Relaxed structures: Pt3Ti on amorphous SiO2

The learned potential PET-MAD made the oxide and the electrode by melting and quenching. DFT then relaxed the atoms toward forces of 0.1 eV/Å.

A periodic stack of oxide and electrode (O68Pt58Si34Ti19), relaxed in r2SCAN:
179
Lattice="10.5 0 0 0 10.5 0 0 0 25.1976" pbc="T T T"
Si 6.634 5.32 0.293
Si 3.889 6.44 0.395
O 9.023 3.092 0.472
O 3.037 5.096 0.775
Si 4.079 0.742 0.895
O 5.399 6.157 0.853
Si 0.394 7.594 0.896
O 9.276 7.75 0.938
O 5.424 10.298 0.868
O 8.018 10.458 0.932
O 0.684 6.007 1.014
O 3.419 7.747 1.191
O 2.789 10.327 1.21
O 0.975 3.329 1.254
O 7.814 5.466 1.396
Si 1.629 4.81 1.524
Si 9.985 2.833 1.746
O 4.176 1.889 2.045
Si 8.449 6.826 1.98
Si 2.694 8.929 1.995
O 1.135 8.463 2.071
O 9.845 1.269 2.257
Si 8.351 0.576 2.386
O 7.397 1.853 2.636
O 7.258 7.686 2.642
O 9.508 3.808 2.942
O 1.742 4.842 3.144
O 9.585 6.542 3.082
O 5.681 3.701 3.377
O 3.487 9.244 3.395
Si 4.497 2.526 3.514
O 8.012 10 3.574
O 3.509 6.734 3.83
Si 6.797 2.599 3.936
Si 7.359 8.55 4.004
O 3.127 2.919 4.276
Si 4.192 8.153 4.374
O 5.542 1.623 4.456
Si 1.925 3.98 4.51
O 5.788 8.464 4.546
Si 9.486 3.822 4.562
Si 9.72 6.778 4.665
O 8.051 3.049 4.887
O 0.506 3.265 4.924
O 0.792 7.184 4.939
O 8.498 7.849 4.989
Si 2.36 6.702 5.061
O 9.383 5.293 5.25
O 2.327 5.155 5.589
O 3.249 7.958 5.769
Pt 8.474 9.726 7.385
Pt 5.457 10.239 7.425
Pt 6.676 3.475 7.758
Pt 9.269 2.537 7.989
Pt 4.306 7.84 7.982
Pt 1.459 2.201 8.073
Pt 4.194 2.202 8.124
Pt 4.233 4.894 8.14
Pt 9.029 7.041 8.133
Pt 0.541 8.716 8.062
Pt 2.842 10.304 8.094
Pt 0.296 4.829 8.165
Pt 6.545 6.145 8.272
Ti 7.159 1.089 8.505
Ti 6.757 8.619 8.877
Ti 10.169 0.326 9.054
Ti 8.56 4.72 9.255
Pt 2.187 6.684 9.306
Ti 2.381 4.112 9.643
Ti 5.604 3.335 10.014
Ti 4.753 6.557 10.096
Ti 2.82 1.241 10.197
Ti 10.027 7.768 10.274
Pt 4.402 9.205 10.335
Pt 8.128 2.299 10.531
Pt 1.653 9.279 10.453
Pt 0.38 2.467 10.566
Pt 8.281 9.966 10.662
Pt 5.805 0.88 10.763
Pt 7.54 7.101 10.833
Pt 0.346 5.298 10.872
Pt 8.427 4.723 11.831
Pt 2.994 5.473 11.782
Pt 5.729 5.147 11.888
Pt 3.958 2.826 11.965
Ti 0.177 0.211 12.077
Ti 3.383 8.106 12.344
Pt 2.939 0.123 12.431
Pt 6.078 8.549 12.55
Pt 1.06 7.21 12.562
Pt 6.658 2.71 12.735
Pt 9.169 8.37 12.713
Pt 1.462 2.502 12.965
Pt 9.337 2.546 12.994
Pt 8.062 0.192 13.373
Ti 0.295 4.768 13.48
Ti 7.59 6.48 13.518
Pt 5.411 0.42 13.691
Pt 4.75 6.5 13.986
Pt 0.924 9.453 14.094
Pt 2.753 4.628 14.322
Pt 4.67 2.788 14.665
Pt 3.754 8.92 14.697
Pt 10.005 6.911 14.794
Pt 2.565 0.975 14.917
Ti 10.351 1.255 14.906
Pt 6.663 4.589 14.937
Ti 6.698 9.058 15.05
Ti 7.296 1.974 15.12
Ti 2.186 6.92 15.17
Pt 9.256 4.421 15.476
Pt 9.173 9.479 15.686
Pt 1.09 3.105 16.087
Pt 7.655 6.988 16.104
Ti 4.779 0.547 16.248
Ti 5.235 6.143 16.372
Pt 0.839 5.644 16.815
Pt 9.048 2.17 16.875
Pt 3.465 4.463 16.933
Pt 0.761 8.287 16.905
Pt 7.148 0.272 17.024
Pt 0.672 0.459 17.048
Pt 5.827 2.737 17.127
Pt 5.476 8.585 17.221
Pt 3.011 9.719 17.336
Pt 3.135 1.895 17.426
Pt 3.19 7.067 17.45
O 7.656 10.376 19.436
O 9.434 1.834 19.739
O 6.763 7.484 19.848
O 1.826 2.119 19.908
O 6.983 2.54 20.166
O 4.431 2.81 20.152
Si 7.994 1.281 20.292
Si 7.114 9.023 20.259
O 1.445 5.891 20.416
Si 0.306 2.151 20.54
O 5.89 4.997 20.548
Si 5.779 3.397 20.841
Si 3.097 2.369 20.936
Si 6.557 6.383 21.09
O 0.136 3.646 21.201
O 6.053 9.739 21.321
Si 1.373 4.654 21.536
O 8.247 8.846 21.47
O 0.386 0.943 21.592
Si 1.689 6.971 21.648
O 3.189 7.532 21.585
O 7.984 5.908 21.722
O 2.641 3.679 21.791
O 7.977 0.873 21.889
O 3.443 1.119 21.902
O 0.732 8.226 21.983
O 5.652 7.182 22.188
Si 7.365 9.918 22.354
O 5.624 3.133 22.452
O 1.418 5.757 22.756
Si 4.253 7.781 22.777
Si 0.341 0.73 23.171
Si 8.555 5.998 23.243
O 4.08 9.355 23.247
Si 3.335 0.313 23.304
O 8.007 3.137 23.252
Si 10.425 8.448 23.379
O 9.225 7.419 23.452
O 9.853 9.979 23.498
O 1.766 0.171 23.649
O 9.647 4.871 23.733
O 10.461 2.175 23.792
Si 6.51 2.898 23.786
O 7.028 9.55 23.883
O 3.873 6.819 24.024
Si 9.354 3.316 24.102
O 7.232 5.975 24.154
O 6.521 1.43 24.4
O 3.89 1.23 24.547
O 0.889 8.154 24.657
O 6.133 3.848 25.046
Si 6.745 0.037 25.15

A periodic stack of oxide and electrode (O68Pt58Si34Ti19), relaxed in r2SCAN:
179
Lattice="10.5 0 0 0 10.5 0 0 0 26.9655" pbc="T T T"
O 6.598 7.525 0.121
O 5.065 5.363 0.319
Si 3.253 8.473 0.451
Si 4.95 3.804 0.733
O 6.471 3.269 0.867
O 9.126 3.988 0.871
Si 0.017 4.841 0.947
Si 5.598 6.698 1.066
O 6.959 10.014 1.057
O 1.35 3.955 1.221
O 4.33 7.661 1.355
O 2.567 9.582 1.393
Si 7.896 3.254 1.645
O 8.313 1.711 1.828
O 2.244 1.659 1.981
O 3.977 3.71 2.034
Si 7.763 0.252 2.243
Si 2.42 3.245 2.206
O 10.328 5.868 2.18
O 6.425 6.271 2.399
Si 2.342 0.157 2.561
O 9.016 9.805 2.581
O 7.585 3.971 3.078
O 0.995 10.268 3.335
O 6.789 0.44 3.516
O 3.543 0.152 3.65
Si 7.148 5.445 3.594
O 2.108 3.685 3.727
Si 10.088 6.374 3.69
Si 10.142 9.497 3.689
O 10.415 7.933 3.756
O 8.524 6.143 4.11
O 4.625 7.617 4.401
O 10.325 2.045 4.715
O 0.685 5.697 4.676
O 6.016 5.347 4.786
Si 1.9 4.686 4.971
Si 6.535 0.489 5.108
O 9.601 10 5.132
Si 3.659 0.512 5.227
Si 4.727 6.208 5.242
O 3.326 5.42 5.321
O 5.118 1.239 5.406
O 6.335 9.43 5.607
Si 9.422 1.014 5.666
O 2.378 1.35 5.703
Si 4.965 8.577 5.698
O 7.816 1.23 5.806
Si 0.994 2.164 5.917
O 3.751 9.582 6.024
O 1.409 3.708 6.178
O 5.096 7.166 6.64
O 10.448 1.348 6.93
Pt 8.275 6.593 8.416
Pt 3.842 2.451 8.744
Pt 6.744 4.342 8.666
Ti 5.702 6.955 8.66
Pt 7.888 1.951 8.889
Pt 9.489 4.159 8.914
Pt 1.735 4.179 9.051
Pt 2.05 6.937 9.092
Pt 5.737 0.295 9.311
Pt 1.271 1.546 9.368
Pt 4.267 5.041 9.381
Pt 9.532 10.358 9.448
Ti 9.968 7.771 9.722
Pt 4.22 8.568 9.893
Pt 7.302 8.699 9.995
Pt 1.501 9.384 10.01
Ti 3.469 0.534 10.255
Ti 5.804 2.672 10.337
Ti 9.64 2.332 10.684
Ti 7.973 5.277 10.69
Pt 0.337 5.693 10.758
Pt 7.574 0.695 11.318
Ti 2.157 3.368 11.292
Ti 3.076 6.605 11.274
Pt 5.897 6.741 11.341
Ti 9.875 9.893 11.835
Pt 4.542 4.346 12.037
Pt 8.805 7.413 12.003
Ti 5.78 9.278 12.142
Pt 1.349 1.095 12.186
Pt 4.035 1.708 12.302
Pt 7.396 3.365 12.265
Pt 3.194 9.453 12.406
Pt 0.951 7.74 12.488
Pt 10.252 3.88 12.551
Pt 2.042 5.216 13.341
Pt 9.332 1.586 13.534
Pt 6.265 1.056 13.631
Pt 4.2 6.931 13.556
Pt 8.147 9.67 13.668
Ti 6.041 5.096 13.91
Pt 8.643 5.467 13.877
Pt 6.753 7.49 14.078
Pt 0.401 9.822 14.158
Ti 1.2 2.801 14.295
Pt 3.766 3.236 14.616
Pt 2.685 0.662 14.661
Pt 4.83 9.398 14.69
Ti 10.256 7.296 14.866
Pt 7.524 3.153 14.974
Pt 2.285 7.972 14.982
Pt 0.329 4.759 15.65
Ti 3.031 5.513 15.798
Ti 7.882 0.754 15.879
Pt 5.123 1.186 16.009
Pt 0.203 1.349 15.993
Pt 8.296 8.492 16.076
Pt 5.555 4.577 16.24
Ti 8.227 5.323 16.45
Ti 5.7 7.641 16.451
Pt 0.442 9.139 16.831
Ti 2.997 9.74 16.777
Ti 2.824 2.358 16.926
Pt 9.131 3.077 17.207
Pt 9.996 6.735 17.467
Pt 2.195 7.211 17.59
Pt 2 4.488 17.81
Pt 9.116 0.274 17.942
Pt 6.674 9.729 17.904
Pt 6.821 1.838 18.072
Pt 1.542 0.702 18.216
Pt 4.548 6.025 18.236
Pt 7.28 7.015 18.188
Pt 4.437 3.394 18.418
Pt 7.041 4.428 18.427
Pt 4.366 8.599 18.436
Pt 4.271 0.764 18.512
O 10.334 7.629 19.852
O 0.659 2.263 20.473
O 0.178 5.021 20.657
O 1.417 9.994 20.838
Si 0.349 8.743 20.99
Si 10.16 6.491 21.073
Si 0.022 3.53 21.301
Si 1.304 1.063 21.412
O 8.965 3.23 21.496
O 9.461 9.42 21.48
O 8.663 6.386 21.701
O 0.619 7.466 22.038
O 2.61 1.809 22.065
O 6.402 3.103 22.106
O 8.038 0.858 22.313
O 3.503 7.147 22.276
Si 7.882 2.445 22.38
O 6.317 7.553 22.415
O 0.214 0.888 22.624
Si 9.357 0.005 22.665
O 0.811 3.594 22.732
O 3.222 4.525 22.711
Si 7.61 6.684 22.905
Si 2.357 3.163 22.985
Si 4.846 7.66 23.095
Si 3.222 5.981 23.44
O 6.974 5.344 23.517
Si 6.536 3.819 23.601
O 4.64 9.162 23.644
O 7.885 2.941 23.962
O 8.377 7.408 24.124
O 9.299 9.851 24.117
O 4.585 6.487 24.249
O 2.723 2.738 24.501
O 5.257 3.54 24.507
O 1.997 6.039 24.502
O 4.628 0.965 24.867
Si 9.302 8.46 24.92
Si 4.195 2.485 25.12
O 0.286 7.888 25.117
Si 4.888 9.895 25.059
O 6.419 9.644 25.502
Si 1.204 6.726 25.746
O 3.928 9.27 26.19
O 8.717 8.793 26.393
O 0.279 5.636 26.525
O 4.154 2.846 26.679
O 2.198 7.402 26.83
Si 7.169 9.002 26.779

A periodic stack of oxide and electrode (O68Pt58Si34Ti19), relaxed in r2SCAN:
179
Lattice="10.5 0 0 0 10.5 0 0 0 27.7498" pbc="T T T"
O 7.668 8.954 0.699
Si 9.062 8.131 0.841
Si 6.161 9.449 0.949
O 2.653 0.784 1.048
O 10.043 9.262 1.417
Si 5.236 1.899 1.46
O 6.008 0.48 1.564
O 9.309 6.842 1.823
O 5.887 3.328 1.992
O 5.651 8.325 1.968
O 0.503 0.95 2.228
O 3.64 4.984 2.325
O 1.476 6.668 2.304
Si 2.095 1.286 2.533
O 3.95 2.212 2.55
Si 10.027 10.282 2.651
Si 10.458 6.289 2.845
Si 4.547 3.762 2.888
O 10.398 4.679 3.037
O 8.57 0.389 3.119
Si 2.838 6.211 3.08
O 1.66 2.721 3.283
O 3.893 7.367 3.456
Si 5.399 7.957 3.491
O 2.638 0.159 3.598
Si 0.335 3.405 3.956
O 0.084 9.524 3.981
O 9.455 2.582 4.201
O 6.453 6.926 4.214
O 10.159 6.933 4.304
O 5.568 9.329 4.344
O 4.821 4.066 4.429
Si 8.479 1.315 4.475
O 2.278 5.736 4.494
O 6.927 1.716 4.825
Si 2.927 0.187 5.193
O 4.055 1.382 5.301
O 0.874 3.808 5.453
Si 0.026 10.005 5.519
O 9.204 0.45 5.682
Si 5.605 1.595 5.823
Si 6.762 6.773 5.832
O 1.428 0.259 5.882
Si 1.815 5.057 5.861
Si 9.977 7.061 5.894
Si 4.818 4.341 6.045
Si 5.277 9.339 5.957
O 3.641 9.414 5.953
O 8.38 6.718 6.146
O 5.926 5.482 6.341
O 10.321 8.62 6.425
O 3.275 4.676 6.53
O 0.715 6.132 6.543
O 5.893 0.196 6.613
O 6.031 8.049 6.558
O 5.447 2.97 6.668
Ti 0.009 9.092 8.924
Pt 1.002 6.368 8.952
Pt 7.986 9.638 9.229
Pt 6.013 1.064 9.333
Pt 8.754 1.761 9.349
Pt 1.523 3.535 9.286
Pt 9.366 4.344 9.434
Pt 8.874 7.006 9.39
Pt 0.78 0.91 9.59
Pt 2.857 8.602 9.636
Pt 3.42 0.812 9.654
Pt 4.204 3.43 9.655
Pt 3.724 6.13 9.926
Pt 6.269 7.108 9.865
Pt 6.888 3.594 10.077
Ti 5.135 9.279 10.358
Pt 0.535 7.901 11.027
Pt 0.663 5.167 11.321
Pt 9.327 0.171 11.378
Ti 5.387 4.949 11.43
Ti 8.211 8.351 11.397
Ti 6.941 1.157 11.515
Ti 2.56 3.075 11.504
Ti 1.998 10.081 11.524
Ti 9.49 3.192 11.622
Pt 7.911 5.624 11.789
Pt 4.175 0.819 12.31
Pt 4.888 7.349 12.282
Pt 0.698 1.551 12.647
Pt 3.012 5.456 12.651
Pt 6.264 9.569 12.789
Pt 7.367 3.142 13.012
Pt 2.459 8.041 13.135
Pt 0.002 9.178 13.275
Pt 4.63 3.444 13.407
Ti 0.188 6.602 13.379
Pt 0.987 4.005 13.751
Pt 8.147 7.574 13.757
Ti 8.41 0.152 13.93
Pt 6.311 5.533 14.151
Ti 2.802 1.864 14.299
Pt 5.852 1.252 14.471
Pt 8.95 5.087 14.469
Pt 9.47 2.485 14.774
Pt 3.573 10.071 14.824
Pt 4.352 7.328 14.961
Pt 0.835 0.423 15.172
Ti 3.178 5.052 15.191
Ti 1.632 8.252 15.56
Pt 6.443 9.108 15.551
Ti 6.896 3.422 15.718
Pt 0.746 5.854 15.782
Pt 9.309 8.989 15.774
Pt 4.224 2.796 16.216
Pt 1.339 2.926 16.216
Ti 7.609 6.832 16.207
Pt 7.886 0.876 16.301
Pt 5.359 5.267 16.778
Ti 5.517 0.67 17.087
Ti 2.348 0.48 17.248
Pt 2.958 6.591 17.341
Pt 4.022 9.052 17.299
Ti 9.421 2.786 17.441
Pt 10.122 0.17 17.725
Pt 9.684 7.083 17.709
Pt 8.043 4.907 17.8
Pt 1.378 8.673 17.96
Pt 2.929 4.133 18.118
Pt 6.102 7.489 18.081
Pt 6.126 3.118 18.232
Pt 0.298 4.691 18.176
Ti 8.072 9.231 18.241
Pt 1.105 2.104 18.78
Pt 3.873 1.771 18.879
Pt 8.042 1.312 18.978
Pt 5.777 9.891 19.149
O 8.848 8.986 20.221
Pt 5.948 1.614 20.484
O 1.37 8.447 20.843
Si 10.369 9.032 21.048
O 6.932 7.409 21.216
O 0.051 0.12 21.251
O 4.181 8.103 21.371
O 2.491 6.178 21.509
Si 8.05 8.505 21.63
Si 2.588 7.78 21.704
O 5.043 5.624 21.808
Si 5.464 7.196 21.907
O 0.687 2.502 22.15
O 9.567 8.216 22.26
O 2.989 3.818 22.374
Si 3.557 5.319 22.395
Si 0.205 1.017 22.563
O 7.319 9.472 22.729
Si 1.552 3.518 23.072
O 2.34 8.104 23.288
O 0.726 4.88 23.452
O 5.707 7.605 23.466
O 9.406 0.958 23.593
O 1.161 0.265 23.691
O 3.591 5.915 23.922
Si 6.571 8.845 24.054
O 1.873 2.795 24.473
Si 2.833 7.212 24.569
Si 10.398 0.303 24.76
O 9.643 6.546 24.828
O 5.543 9.843 24.815
Si 0.417 5.54 24.923
O 7.677 8.286 25.097
O 10.044 9.33 25.291
O 1.613 6.538 25.399
Si 9.199 7.95 25.537
O 3.659 8.163 25.59
O 0.103 1.444 25.912
Si 1.05 2.786 25.862
O 0.286 4.239 25.939
Si 4.445 9.528 25.989
O 3.389 0.245 26.254
O 2.17 2.585 27
O 9.374 7.621 27.105
Si 3.18 1.388 27.399
O 5.281 9.335 27.36
O 4.65 2.035 27.712
